Relaxed point defects in NaCuTe (P63/mmc)

Each is one defect in a periodic cell, named by the atoms that it adds and removes. Nearby atoms may have rearranged, and its site needn't be the most stable one. Unless it was free, the lattice is the bulk crystal's, which may come from another functional.

One Cu vacancy (Cu31Na32Te32, charge -1), relaxed in r2SCAN+rVV10:
95
Lattice="10.9352 3.7881 -8.4203 -2.187 11.3642 -8.4203 10.9352 3.7881 8.4203" pbc="T T T"
Te 8.75 12.645 -14.737
Cu 6.552 13.916 -14.735
Na 6.566 11.38 -12.639
Na 10.93 11.384 -12.644
Cu 6.556 8.842 -10.508
Cu 10.932 8.841 -10.521
Te 4.373 10.104 -10.508
Te 8.749 10.099 -10.522
Cu 4.37 12.633 -10.519
Cu 8.746 12.626 -10.535
Cu 13.116 12.629 -10.532
Te 6.566 13.891 -10.537
Te 10.935 13.889 -10.528
Cu 15.306 16.421 -10.529
Na 13.045 7.527 -8.352
Na 4.39 7.561 -8.406
Na 10.938 11.321 -8.374
Na 2.162 11.388 -8.368
Na 6.585 11.355 -8.408
Na 15.307 11.361 -8.412
Na 8.755 15.136 -8.419
Na 13.126 15.156 -8.419
Na 17.498 15.171 -8.411
Na 10.942 3.886 -8.344
Na 8.837 7.529 -8.343
Te 8.777 5.065 -6.315
Te 13.101 5.072 -6.318
Cu 6.581 6.283 -6.317
Te 2.198 8.825 -6.314
Te 6.579 8.832 -6.315
Te 10.946 8.808 -6.315
Te 15.302 8.834 -6.315
Cu 0.029 10.128 -6.319
Cu 4.395 10.092 -6.317
Cu 8.79 10.103 -6.315
Cu 13.104 10.103 -6.315
Te 4.401 12.628 -6.316
Te 8.75 12.644 -6.315
Te 13.137 12.637 -6.314
Te 17.499 12.632 -6.316
Cu 6.578 13.904 -6.316
Cu 10.95 13.886 -6.316
Cu 15.319 13.893 -6.315
Te 15.307 16.41 -6.314
Na 6.596 3.819 -4.258
Na 10.947 3.882 -4.287
Na 8.834 7.529 -4.286
Na 13.046 7.524 -4.282
Na 10.938 11.323 -4.253
Na 2.159 11.393 -4.268
Na 2.197 3.798 -4.212
Na 4.391 7.561 -4.224
Na 6.585 11.356 -4.222
Na 15.31 11.359 -4.217
Na 19.661 11.378 -4.21
Na 8.755 15.136 -4.21
Na 13.123 15.158 -4.21
Cu 2.183 1.266 -2.091
Te 4.376 2.53 -2.106
Cu 4.373 5.054 -2.091
Cu 8.746 5.052 -2.11
Cu 13.119 5.053 -2.114
Te 2.189 6.312 -2.098
Te 6.566 6.316 -2.108
Te 10.937 6.314 -2.053
Te 15.312 6.317 -2.104
Cu 6.556 8.842 -2.118
Cu 10.932 8.841 -2.108
Cu 15.308 8.842 -2.116
Cu 19.681 8.84 -2.098
Te 4.373 10.104 -2.123
Te 8.749 10.099 -2.107
Te 13.124 10.1 -2.113
Te 17.501 10.104 -2.101
Cu 8.745 12.626 -2.09
Cu 13.115 12.629 -2.096
Te 6.566 13.891 -2.095
Te 10.934 13.889 -2.102
Na 6.565 3.784 0.007
Na 8.727 7.59 0.001
Na 13.133 7.587 0.003
Na 17.531 7.606 0.048
Na 10.932 11.384 0.013
Cu 4.378 2.496 2.098
Te 8.745 5.066 2.106
Te 13.121 5.054 2.105
Cu 6.553 6.312 2.103
Cu 10.939 6.319 2.104
Cu 15.318 6.313 2.104
Te 10.919 8.844 2.105
Te 15.294 8.837 2.105
Cu 8.748 10.124 2.103
Cu 13.115 10.094 2.104
Na 6.56 3.781 4.202
Te 10.936 6.314 6.263
